Relaxed structures from a DFT study of V on Co's site at the basal ⟨a⟩ edge dislocation in Co (P63/mmc)

They can include metastable forms and reference structures, such as a clean host or a free molecule. Learned potentials proposed many of the starting structures, and made any amorphous part.

The defect in the dipole's cell (Co743V, net moment 1229.9 μB), relaxed in RPBE with the first 502 atoms held:
744
Lattice="39.1538 0 0 0.0682 24.4975 2.1788 0 0 8.7151" pbc="T T T"
Co 9.427 5.296 0.511
Co 12.111 5.293 0.528
Co 6.728 5.303 0.561
Co 14.832 5.261 0.603
Co 19.924 0.987 0.742
Co 17.309 1.12 0.718
Co 14.694 1.227 0.691
Co 6.795 1.272 0.68
Co 9.428 1.291 0.673
Co 12.07 1.279 0.676
Co 25.227 4.828 0.71
Co 22.678 4.904 0.705
Co 20.113 5.01 0.694
Co 17.511 5.135 0.667
Co 25.126 0.775 0.777
Co 22.529 0.862 0.76
Co 5.88 9.446 0.857
Co 10.704 9.447 0.927
Co 8.297 9.457 0.914
Co 13.114 9.45 0.887
Co 8.098 3.301 1.234
Co 10.758 3.294 1.22
Co 16.056 3.208 1.316
Co 13.414 3.287 1.257
Co 24.245 15.09 1.342
Co 23.881 2.838 1.432
Co 21.295 2.939 1.408
Co 18.688 3.068 1.37
Co 24.046 6.899 1.417
Co 21.556 6.989 1.432
Co 24.162 10.996 1.392
Co 21.711 11.099 1.433
Co 21.816 15.221 1.413
Co 19.091 7.109 1.463
Co 16.668 7.256 1.538
Co 19.27 11.233 1.478
Co 16.831 11.371 1.524
Co 19.377 15.364 1.459
Co 2.073 15.455 1.482
Co 4.541 15.55 1.504
Co 16.923 15.485 1.489
Co 7.018 15.61 1.521
Co 9.498 15.634 1.53
Co 11.977 15.621 1.527
Co 14.454 15.571 1.511
Co 7.053 11.51 1.598
Co 9.497 11.519 1.625
Co 11.937 11.513 1.614
Co 14.385 11.471 1.573
Co 7.105 7.394 1.748
Co 14.284 7.38 1.679
Co 9.499 7.357 1.81
Co 11.901 7.366 1.789
Co 29.078 17.145 2.542
Co 26.68 17.123 2.584
Co 31.478 17.118 2.581
Co 8.084 5.301 2.708
Co 10.768 5.293 2.689
Co 13.466 5.29 2.739
Co 26.629 12.991 2.748
Co 24.3 17.139 2.715
Co 33.857 17.119 2.71
Co 16.184 5.202 2.819
Co 24.104 8.946 2.848
Co 24.179 13.047 2.793
Co 21.736 13.16 2.842
Co 21.909 17.282 2.842
Co 36.248 17.255 2.838
Co 23.828 0.813 2.948
Co 21.228 0.921 2.93
Co 18.617 1.054 2.909
Co 5.487 1.244 2.867
Co 16.001 1.18 2.883
Co 8.109 1.286 2.854
Co 10.75 1.288 2.852
Co 13.384 1.26 2.861
Co 23.953 4.862 2.887
Co 21.398 4.954 2.88
Co 18.818 5.07 2.862
Co 21.639 9.041 2.872
Co 19.189 9.169 2.905
Co 19.297 13.301 2.887
Co 16.854 13.429 2.932
Co 19.474 17.422 2.902
Co 38.682 17.392 2.898
Co 2 17.507 2.923
Co 17 17.535 2.927
Co 4.494 17.596 2.936
Co 14.507 17.618 2.94
Co 6.996 17.656 2.944
Co 9.501 17.681 2.947
Co 12.005 17.668 2.946
Co 1.774 21.559 2.94
Co 17.234 21.588 2.938
Co 4.356 21.657 2.92
Co 6.929 21.723 2.91
Co 12.077 21.736 2.91
Co 14.652 21.68 2.919
Co 9.502 21.751 2.907
Co 26.424 0.747 2.964
Co 16.754 9.315 2.956
Co 14.325 9.43 3.032
Co 4.591 13.5 2.958
Co 14.402 13.522 2.971
Co 7.047 13.562 2.987
Co 9.499 13.581 2.998
Co 11.949 13.57 2.994
Co 22.46 21.324 3.022
Co 35.703 21.3 3.024
Co 38.328 21.434 2.974
Co 19.834 21.465 2.972
Co 9.501 9.449 3.107
Co 7.091 9.462 3.068
Co 11.908 9.45 3.091
Co 25.101 21.222 3.082
Co 27.752 21.205 3.129
Co 30.413 21.201 3.13
Co 33.064 21.208 3.083
Co 6.774 3.299 3.437
Co 9.428 3.297 3.399
Co 12.088 3.293 3.412
Co 27.871 15.05 3.433
Co 17.375 3.14 3.523
Co 14.736 3.26 3.465
Co 25.459 15.054 3.483
Co 25.169 2.801 3.617
Co 22.59 2.884 3.6
Co 19.995 3.001 3.57
Co 22.799 6.94 3.602
Co 20.319 7.046 3.622
Co 22.936 11.042 3.591
Co 25.389 10.961 3.555
Co 20.49 11.164 3.634
Co 23.031 15.149 3.56
Co 20.598 15.294 3.617
Co 3.142 19.59 3.646
Co 15.861 19.616 3.647
Co 5.689 19.667 3.643
Co 8.231 19.712 3.642
Co 10.772 19.718 3.642
Co 13.314 19.685 3.644
Co 21.213 23.411 3.63
Co 18.601 23.545 3.607
Co 3.012 23.633 3.595
Co 5.606 23.722 3.579
Co 13.402 23.739 3.573
Co 15.998 23.662 3.589
Co 8.2 23.768 3.565
Co 10.802 23.773 3.561
Co 17.873 7.18 3.671
Co 18.051 11.304 3.68
Co 15.61 11.429 3.727
Co 18.152 15.428 3.654
Co 3.305 15.506 3.672
Co 15.69 15.533 3.68
Co 5.779 15.585 3.692
Co 8.258 15.627 3.706
Co 10.738 15.632 3.709
Co 13.216 15.601 3.699
Co 34.491 19.244 3.732
Co 23.664 19.266 3.73
Co 21.01 19.397 3.677
Co 37.147 19.369 3.677
Co 0.583 19.487 3.654
Co 18.421 19.517 3.656
Co 26.449 23.228 3.676
Co 29.087 23.209 3.681
Co 23.829 23.294 3.657
Co 15.473 7.331 3.782
Co 5.828 11.487 3.755
Co 8.277 11.519 3.794
Co 10.717 11.517 3.803
Co 13.16 11.499 3.775
Co 26.388 19.205 3.81
Co 29.078 19.205 3.846
Co 31.767 19.197 3.812
Co 13.095 7.382 3.925
Co 8.299 7.373 3.97
Co 10.701 7.354 3.988
Co 27.876 17.14 4.731
Co 30.28 17.137 4.73
Co 25.489 17.111 4.819
Co 32.668 17.101 4.815
Co 6.728 5.302 4.919
Co 9.427 5.296 4.868
Co 12.111 5.294 4.886
Co 25.404 13.011 4.948
Co 14.694 1.227 5.049
Co 6.795 1.272 5.037
Co 9.428 1.291 5.031
Co 12.07 1.279 5.034
Co 17.511 5.135 5.024
Co 14.831 5.261 4.96
Co 25.342 8.911 5.017
Co 22.87 8.989 5.038
Co 22.956 13.097 4.997
Co 20.517 13.23 5.044
Co 23.109 17.205 4.966
Co 35.048 17.182 4.961
Co 25.126 0.775 5.135
Co 22.529 0.862 5.118
Co 19.924 0.987 5.099
Co 17.309 1.12 5.075
Co 25.227 4.828 5.067
Co 22.678 4.904 5.063
Co 20.113 5.01 5.052
Co 20.412 9.102 5.065
Co 17.97 9.241 5.106
Co 18.077 13.368 5.088
Co 15.628 13.481 5.131
Co 37.459 17.326 5.054
Co 20.697 17.355 5.057
Co 0.76 17.452 5.092
Co 18.241 17.482 5.096
Co 3.245 17.555 5.109
Co 5.744 17.63 5.119
Co 13.257 17.647 5.123
Co 15.755 17.58 5.113
Co 8.248 17.673 5.125
Co 10.753 17.679 5.126
Co 0.477 21.499 5.134
Co 18.531 21.53 5.132
Co 3.067 21.612 5.108
Co 15.941 21.639 5.106
Co 5.642 21.695 5.093
Co 8.215 21.742 5.087
Co 10.789 21.749 5.087
Co 13.364 21.713 5.092
Co 5.88 9.446 5.214
Co 15.539 9.382 5.171
Co 13.114 9.45 5.245
Co 5.819 13.536 5.153
Co 8.274 13.576 5.174
Co 10.724 13.579 5.176
Co 13.175 13.552 5.164
Co 34.384 21.243 5.232
Co 23.78 21.263 5.231
Co 21.144 21.395 5.174
Co 37.018 21.367 5.176
Co 10.704 9.447 5.285
Co 8.297 9.457 5.272
Co 26.425 21.207 5.288
Co 29.083 21.204 5.315
Co 31.741 21.198 5.289
Co 8.099 3.301 5.591
Co 10.759 3.294 5.577
Co 13.414 3.287 5.615
Co 26.667 15.046 5.632
Co 29.075 15.052 5.604
Co 18.688 3.068 5.727
Co 16.056 3.208 5.674
Co 24.162 10.996 5.749
Co 24.245 15.089 5.7
Co 6.902 23.75 5.75
Co 9.5 23.775 5.739
Co 12.103 23.761 5.744
Co 23.881 2.838 5.789
Co 21.295 2.939 5.766
Co 24.046 6.899 5.774
Co 21.556 6.989 5.789
Co 19.091 7.109 5.82
Co 21.711 11.099 5.791
Co 19.27 11.233 5.835
Co 21.816 15.221 5.771
Co 19.377 15.364 5.816
Co 2.073 15.455 5.839
Co 16.923 15.485 5.847
Co 38.447 19.429 5.842
Co 1.865 19.542 5.828
Co 19.71 19.459 5.843
Co 4.416 19.633 5.823
Co 17.138 19.57 5.829
Co 6.96 19.694 5.821
Co 9.501 19.72 5.82
Co 12.043 19.706 5.822
Co 14.587 19.655 5.824
Co 22.522 23.348 5.822
Co 25.137 23.254 5.847
Co 19.906 23.478 5.797
Co 17.298 23.608 5.777
Co 4.309 23.683 5.766
Co 14.7 23.706 5.76
Co 16.668 7.256 5.895
Co 16.831 11.371 5.882
Co 14.385 11.471 5.93
Co 4.541 15.55 5.861
Co 7.018 15.61 5.879
Co 9.498 15.634 5.888
Co 11.977 15.621 5.884
Co 14.454 15.571 5.869
Co 22.325 19.331 5.877
Co 35.831 19.305 5.878
Co 27.766 23.214 5.859
Co 14.284 7.38 6.036
Co 7.053 11.51 5.956
Co 9.497 11.519 5.982
Co 11.937 11.513 5.972
Co 25.026 19.218 5.951
Co 27.737 19.205 6.015
Co 30.42 19.202 6.016
Co 33.129 19.204 5.953
Co 7.105 7.393 6.106
Co 11.901 7.366 6.147
Co 9.498 7.357 6.167
Co 26.68 17.123 6.941
Co 29.078 17.146 6.9
Co 31.477 17.117 6.939
Co 10.768 5.293 7.047
Co 8.084 5.301 7.065
Co 13.467 5.29 7.097
Co 26.629 12.991 7.106
Co 24.3 17.137 7.073
Co 33.857 17.12 7.067
Co 5.487 1.244 7.225
Co 16.001 1.18 7.24
Co 8.109 1.286 7.211
Co 10.75 1.288 7.21
Co 13.385 1.26 7.218
Co 23.953 4.862 7.244
Co 21.398 4.954 7.237
Co 18.818 5.07 7.22
Co 16.184 5.202 7.176
Co 24.104 8.946 7.205
Co 21.639 9.041 7.229
Co 24.179 13.047 7.151
Co 21.736 13.16 7.199
Co 19.297 13.3 7.245
Co 21.909 17.282 7.2
Co 36.248 17.255 7.195
Co 26.424 0.747 7.322
Co 23.828 0.813 7.305
Co 21.228 0.921 7.288
Co 18.617 1.054 7.266
Co 19.189 9.169 7.262
Co 16.754 9.314 7.314
Co 16.854 13.429 7.289
Co 4.591 13.5 7.315
Co 14.402 13.522 7.328
Co 7.047 13.562 7.345
Co 19.474 17.422 7.259
Co 38.682 17.392 7.256
Co 2 17.507 7.28
Co 17.001 17.535 7.285
Co 4.494 17.596 7.293
Co 14.507 17.618 7.297
Co 6.996 17.656 7.302
Co 9.501 17.681 7.305
Co 12.005 17.668 7.304
Co 38.328 21.434 7.332
Co 19.834 21.465 7.33
Co 1.774 21.558 7.298
Co 17.234 21.588 7.296
Co 4.356 21.658 7.278
Co 6.929 21.723 7.268
Co 12.077 21.736 7.267
Co 14.652 21.68 7.276
Co 9.502 21.751 7.265
Co 14.325 9.43 7.389
Co 7.091 9.461 7.426
Co 11.908 9.45 7.449
Co 9.499 13.581 7.356
Co 11.949 13.57 7.351
Co 25.101 21.222 7.439
Co 33.064 21.208 7.441
Co 22.461 21.324 7.38
Co 35.703 21.3 7.382
Co 9.501 9.449 7.464
Co 27.753 21.205 7.486
Co 30.413 21.201 7.487
Co 6.773 3.299 7.794
Co 9.428 3.296 7.756
Co 12.088 3.293 7.769
Co 14.736 3.26 7.823
Co 25.459 15.055 7.841
Co 27.871 15.051 7.79
Co 19.995 3.001 7.927
Co 17.375 3.14 7.881
Co 22.936 11.042 7.948
Co 25.389 10.961 7.912
Co 23.031 15.149 7.917
Co 5.605 23.722 7.937
Co 13.402 23.739 7.93
Co 15.998 23.662 7.947
Co 8.2 23.768 7.922
Co 10.802 23.773 7.919
Co 25.169 2.801 7.975
Co 22.59 2.884 7.958
Co 22.799 6.94 7.959
Co 20.319 7.046 7.98
Co 17.873 7.18 8.028
Co 20.49 11.164 7.992
Co 18.051 11.304 8.037
Co 20.598 15.294 7.975
Co 18.152 15.428 8.011
Co 3.305 15.506 8.03
Co 15.69 15.532 8.037
Co 5.779 15.585 8.049
Co 21.01 19.397 8.035
Co 37.147 19.368 8.035
Co 0.583 19.487 8.012
Co 18.421 19.517 8.013
Co 3.142 19.59 8.003
Co 15.861 19.616 8.005
Co 5.689 19.667 8
Co 8.231 19.712 7.999
Co 10.772 19.718 8
Co 13.314 19.685 8.001
Co 26.449 23.228 8.033
Co 29.087 23.209 8.039
Co 23.829 23.294 8.014
Co 21.214 23.411 7.987
Co 18.601 23.545 7.965
Co 3.012 23.633 7.953
Co 15.473 7.33 8.139
Co 15.61 11.429 8.085
Co 5.828 11.487 8.112
Co 13.16 11.5 8.132
Co 8.258 15.627 8.063
Co 10.738 15.632 8.067
Co 13.216 15.601 8.056
Co 34.491 19.245 8.09
Co 23.664 19.265 8.088
Co 8.276 11.519 8.152
Co 10.717 11.517 8.16
Co 26.389 19.205 8.168
Co 29.079 19.205 8.204
Co 31.768 19.196 8.169
Co 8.298 7.372 8.327
Co 10.701 7.354 8.346
Co 13.095 7.382 8.282
Co 27.876 17.14 9.089
Co 30.281 17.137 9.088
Co 25.489 17.112 9.176
Co 32.668 17.101 9.172
Co 25.404 13.012 9.306
Co 23.109 17.205 9.323
Co 35.048 17.182 9.318
Co 25.342 8.911 9.374
Co 22.87 8.989 9.395
Co 20.412 9.102 9.423
Co 22.956 13.097 9.354
Co 20.517 13.23 9.401
Co 18.077 13.368 9.446
Co 37.459 17.326 9.411
Co 20.697 17.355 9.415
Co 0.76 17.452 9.449
Co 5.642 21.695 9.45
Co 8.215 21.742 9.444
Co 10.789 21.749 9.444
Co 13.364 21.713 9.449
Co 17.97 9.241 9.464
Co 15.539 9.382 9.529
Co 5.819 13.536 9.511
Co 15.628 13.481 9.489
Co 8.274 13.576 9.531
Co 10.724 13.579 9.534
Co 13.175 13.551 9.521
Co 18.241 17.482 9.453
Co 3.245 17.555 9.466
Co 5.744 17.63 9.477
Co 13.257 17.647 9.48
Co 15.755 17.58 9.471
Co 8.248 17.673 9.482
Co 10.753 17.679 9.484
Co 21.144 21.395 9.532
Co 37.018 21.367 9.533
Co 0.477 21.499 9.492
Co 18.531 21.53 9.49
Co 3.066 21.612 9.465
Co 15.941 21.639 9.463
Co 26.425 21.207 9.645
Co 31.741 21.198 9.647
Co 34.384 21.243 9.589
Co 23.78 21.263 9.588
Co 29.083 21.204 9.672
Co 26.667 15.047 9.99
Co 29.075 15.052 9.961
Co 17.298 23.608 10.134
Co 4.309 23.683 10.124
Co 6.902 23.75 10.108
Co 14.7 23.706 10.117
Co 9.5 23.776 10.097
Co 12.103 23.761 10.102
Co 22.325 19.33 10.234
Co 35.831 19.305 10.236
Co 38.447 19.429 10.2
Co 1.865 19.542 10.185
Co 19.71 19.459 10.2
Co 4.416 19.632 10.18
Co 17.138 19.57 10.187
Co 6.96 19.694 10.178
Co 9.501 19.72 10.178
Co 12.043 19.706 10.179
Co 14.587 19.655 10.181
Co 27.766 23.214 10.216
Co 22.522 23.348 10.18
Co 25.137 23.254 10.204
Co 19.906 23.478 10.154
Co 25.026 19.219 10.308
Co 33.129 19.204 10.31
Co 27.738 19.205 10.373
Co 30.42 19.201 10.373
Co 4.011 5.225 0.642
Co 38.115 0.954 0.747
Co 1.568 1.086 0.726
Co 4.181 1.202 0.701
Co 27.769 4.785 0.712
Co 30.311 4.782 0.712
Co 32.861 4.827 0.709
Co 35.397 4.875 0.729
Co 37.941 4.992 0.701
Co 1.377 5.1 0.686
Co 27.724 0.73 0.792
Co 30.327 0.727 0.793
Co 32.923 0.76 0.781
Co 35.515 0.842 0.764
Co 2.815 3.166 1.346
Co 5.452 3.278 1.288
Co 29.031 2.748 1.447
Co 26.456 2.773 1.443
Co 31.605 2.768 1.446
Co 34.174 2.819 1.442
Co 36.759 2.91 1.424
Co 0.196 3.035 1.391
Co 26.545 6.84 1.409
Co 29.047 6.818 1.407
Co 31.549 6.834 1.41
Co 34.048 6.886 1.437
Co 36.566 6.969 1.447
Co 39.04 7.077 1.447
Co 26.615 10.937 1.364
Co 29.065 10.919 1.356
Co 31.516 10.926 1.363
Co 33.969 10.984 1.391
Co 36.429 11.077 1.428
Co 36.335 15.194 1.408
Co 2.33 7.208 1.496
Co 38.873 11.196 1.465
Co 2.16 11.332 1.507
Co 38.774 15.333 1.452
Co 4.728 7.352 1.606
Co 4.603 11.448 1.552
Co 29.07 12.981 2.729
Co 31.512 12.982 2.746
Co 2.685 5.162 2.848
Co 5.365 5.279 2.782
Co 26.58 8.887 2.83
Co 29.058 8.865 2.823
Co 31.538 8.88 2.828
Co 33.963 13.029 2.792
Co 36.407 13.134 2.838
Co 36.813 0.896 2.936
Co 0.264 1.02 2.915
Co 2.875 1.147 2.892
Co 26.498 4.802 2.889
Co 29.039 4.779 2.891
Co 31.581 4.795 2.89
Co 34.122 4.849 2.898
Co 36.673 4.933 2.894
Co 0.083 5.041 2.874
Co 34.016 8.932 2.854
Co 36.49 9.018 2.874
Co 38.946 9.135 2.892
Co 2.234 9.27 2.933
Co 38.848 13.267 2.879
Co 2.139 13.396 2.918
Co 29.025 0.723 2.973
Co 31.625 0.739 2.965
Co 34.22 0.797 2.952
Co 4.666 9.403 2.997
Co 30.278 15.047 3.431
Co 1.503 3.098 3.549
Co 4.133 3.23 3.496
Co 27.841 10.924 3.537
Co 30.29 10.92 3.536
Co 32.691 15.042 3.48
Co 27.743 2.755 3.625
Co 30.318 2.751 3.626
Co 32.889 2.788 3.623
Co 35.465 2.867 3.611
Co 38.052 2.969 3.588
Co 27.795 6.824 3.586
Co 30.298 6.821 3.586
Co 25.294 6.865 3.591
Co 32.798 6.855 3.594
Co 35.308 6.923 3.605
Co 37.806 7.02 3.616
Co 1.113 7.14 3.645
Co 32.742 10.951 3.553
Co 35.2 11.019 3.586
Co 37.652 11.135 3.626
Co 35.12 15.127 3.555
Co 37.553 15.264 3.612
Co 0.845 15.396 3.647
Co 36.955 23.383 3.636
Co 0.411 23.511 3.614
Co 3.534 7.281 3.719
Co 0.94 11.266 3.664
Co 3.38 11.396 3.708
Co 31.725 23.218 3.678
Co 34.343 23.275 3.661
Co 5.917 7.396 3.86
Co 27.85 12.983 4.913
Co 30.29 12.98 4.911
Co 32.736 13 4.947
Co 1.379 5.1 5.043
Co 4.012 5.225 4.999
Co 27.819 8.872 5.004
Co 30.297 8.868 5.003
Co 32.775 8.902 5.016
Co 35.254 8.963 5.048
Co 35.186 13.077 4.994
Co 37.628 13.2 5.038
Co 27.724 0.73 5.149
Co 30.326 0.726 5.15
Co 32.922 0.761 5.138
Co 35.516 0.839 5.123
Co 38.116 0.955 5.105
Co 1.569 1.085 5.083
Co 4.181 1.202 5.058
Co 27.768 4.785 5.069
Co 30.309 4.781 5.07
Co 32.847 4.817 5.07
Co 35.396 4.894 5.082
Co 37.956 4.985 5.061
Co 37.722 9.074 5.058
Co 1.016 9.201 5.089
Co 3.451 9.34 5.139
Co 0.916 13.333 5.077
Co 3.364 13.453 5.117
Co 5.452 3.277 5.645
Co 31.482 15.04 5.63
Co 2.816 3.166 5.703
Co 26.615 10.937 5.722
Co 29.065 10.919 5.713
Co 31.516 10.93 5.722
Co 33.972 10.985 5.744
Co 33.904 15.072 5.696
Co 29.03 2.747 5.805
Co 26.456 2.773 5.801
Co 31.604 2.765 5.805
Co 34.177 2.818 5.794
Co 36.756 2.909 5.776
Co 0.197 3.033 5.751
Co 26.544 6.84 5.767
Co 29.046 6.818 5.764
Co 31.547 6.834 5.768
Co 34.046 6.885 5.76
Co 36.567 6.969 5.773
Co 39.042 7.077 5.807
Co 36.426 11.078 5.782
Co 38.873 11.199 5.824
Co 36.335 15.194 5.766
Co 38.774 15.333 5.81
Co 35.649 23.323 5.827
Co 38.26 23.446 5.803
Co 1.712 23.574 5.783
Co 2.331 7.208 5.852
Co 2.16 11.333 5.864
Co 4.603 11.449 5.91
Co 30.409 23.209 5.859
Co 33.036 23.24 5.85
Co 4.728 7.352 5.963
Co 5.364 5.28 7.14
Co 29.07 12.982 7.086
Co 31.512 12.983 7.104
Co 33.963 13.028 7.149
Co 2.875 1.147 7.25
Co 26.497 4.801 7.247
Co 29.037 4.778 7.248
Co 34.109 4.835 7.242
Co 36.687 4.921 7.239
Co 0.087 5.041 7.235
Co 2.687 5.162 7.205
Co 26.579 8.887 7.188
Co 29.056 8.866 7.18
Co 31.533 8.88 7.189
Co 34.005 8.944 7.198
Co 36.5 9.031 7.22
Co 36.407 13.132 7.195
Co 38.848 13.267 7.237
Co 29.025 0.723 7.33
Co 31.625 0.738 7.323
Co 34.219 0.797 7.309
Co 36.813 0.897 7.293
Co 0.264 1.02 7.273
Co 31.576 4.794 7.25
Co 38.95 9.135 7.253
Co 2.236 9.271 7.29
Co 2.139 13.397 7.276
Co 4.666 9.404 7.354
Co 30.278 15.047 7.789
Co 32.691 15.042 7.838
Co 38.054 2.966 7.948
Co 1.504 3.098 7.907
Co 4.133 3.23 7.854
Co 27.793 6.824 7.944
Co 30.292 6.821 7.944
Co 25.294 6.865 7.948
Co 32.784 6.855 7.949
Co 27.84 10.924 7.895
Co 30.288 10.921 7.894
Co 32.741 10.953 7.912
Co 35.199 11.011 7.944
Co 35.12 15.126 7.912
Co 27.743 2.755 7.982
Co 30.316 2.75 7.984
Co 32.887 2.785 7.983
Co 35.465 2.874 7.969
V 35.306 6.921 7.962
Co 37.82 7.02 7.973
Co 1.12 7.14 8.002
Co 37.652 11.137 7.985
Co 0.941 11.266 8.022
Co 37.553 15.264 7.969
Co 0.845 15.396 8.005
Co 31.725 23.217 8.035
Co 34.343 23.275 8.019
Co 36.955 23.382 7.994
Co 0.411 23.51 7.971
Co 3.537 7.28 8.077
Co 3.381 11.396 8.066
Co 5.918 7.397 8.218
Co 27.85 12.983 9.27
Co 30.29 12.979 9.27
Co 32.737 13 9.304
Co 27.82 8.871 9.361
Co 30.299 8.868 9.361
Co 32.787 8.893 9.371
Co 35.254 8.984 9.41
Co 37.712 9.064 9.412
Co 1.014 9.201 9.447
Co 35.186 13.074 9.351
Co 37.628 13.201 9.395
Co 0.915 13.333 9.435
Co 3.45 9.339 9.497
Co 3.364 13.453 9.475
Co 31.482 15.04 9.987
Co 33.905 15.071 10.053
Co 1.712 23.574 10.14
Co 30.409 23.209 10.217
Co 33.036 23.24 10.207
Co 35.649 23.324 10.185
Co 38.26 23.446 10.16
